Relaxed structures: I41md TaP(001) on Fm-3m KBr(100)

2 cells of TaP(001) on 1 of KBr(100), with [110] along [011]; the film is strained by −1.4% and −1.4% in the plane and +1.5% along its normal. The learned potential PET-MAD placed the film on the substrate, for up to three pairs of terminations. DFT then relaxed up to 6 Å on each side of the interface, with the rest of the substrate held and the rest of the film rigid, and the same atoms of each slab alone.

The interface (6 Br, 6 K, 10 P and 10 Ta atoms), relaxed in r2SCAN+rVV10:
32
Lattice="4.6282 0 0 0 4.6282 0 0 0 44.8" pbc="T T F"
Br 0 4.626 6.536
K 2.315 2.314 6.553
K 0.012 0.008 9.807
Br 2.309 2.313 9.817
Br 0 0 13.088
K 2.314 2.314 13.088
K 0 0 16.36
Br 2.314 2.314 16.36
Br 0.032 4.622 19.591
K 2.349 2.308 19.707
K 0.112 4.613 22.798
Br 2.427 2.297 23.39
Ta 1.262 1.123 25.928
Ta 3.617 3.479 25.931
P 3.589 1.152 26.767
P 1.29 3.451 26.767
Ta 0.127 2.301 28.681
Ta 2.441 4.615 28.681
P 2.441 2.301 29.656
P 0.127 4.615 29.655
Ta 3.598 1.144 31.554
Ta 1.284 3.458 31.554
P 1.285 1.143 32.524
P 3.599 3.457 32.524
Ta 2.445 2.297 34.41
Ta 0.131 4.611 34.41
P 0.131 2.298 35.399
P 2.445 4.612 35.399
Ta 1.286 1.136 37.342
Ta 3.6 3.45 37.342
P 3.599 1.137 38.291
P 1.285 3.451 38.291

The strained slab of I41md TaP(001) alone (10 P and 10 Ta atoms), relaxed in r2SCAN+rVV10:
20
Lattice="4.6282 0 0 0 4.6282 0 0 0 25.6" pbc="T T F"
Ta 1.293 1.144 6.561
Ta 3.608 3.457 6.561
P 3.607 1.143 7.424
P 1.294 3.458 7.424
Ta 0.136 2.3 9.326
Ta 2.45 4.614 9.326
P 2.45 2.3 10.303
P 0.136 4.614 10.303
Ta 3.607 1.143 12.197
Ta 1.293 3.457 12.197
P 1.294 1.143 13.168
P 3.609 3.457 13.168
Ta 2.455 2.297 15.054
Ta 0.141 4.611 15.054
P 0.141 2.297 16.042
P 2.455 4.612 16.042
Ta 1.296 1.136 17.985
Ta 3.61 3.45 17.985
P 3.608 1.136 18.934
P 1.294 3.45 18.934
